Relaxed crystal structures

La9Ni5O19 (Fmm2), relaxed in r2SCAN+U:
{"group": "Fmm2", "cell": {"a": 5.441, "b": 27.926, "c": 12.404}, "sites": [["La", "4a", 0, 0, 0], ["La", "8c", 0, 0.0906, 0.4573], ["La", "8c", 0, 0.1042, 0.7362], ["La", "8c", 0, 0.1993, 0.2372], ["La", "8c", 0, 0.2018, 0.9632], ["Ni", "4a", 0, 0, 0.6105], ["Ni", "8c", 0, 0.0986, 0.1069], ["Ni", "8c", 0, 0.199, 0.5946], ["O", "4a", 0, 0, 0.4477], ["O", "8b", 0.25, 0.25, 0.1097], ["O", "8c", 0, 0.0825, 0.9209], ["O", "8c", 0, 0.1149, 0.2755], ["O", "8c", 0, 0.1908, 0.7749], ["O", "8c", 0, 0.2118, 0.4216], ["O", "16e", 0.2335, 0.0497, 0.617], ["O", "16e", 0.2488, 0.1475, 0.581]]}
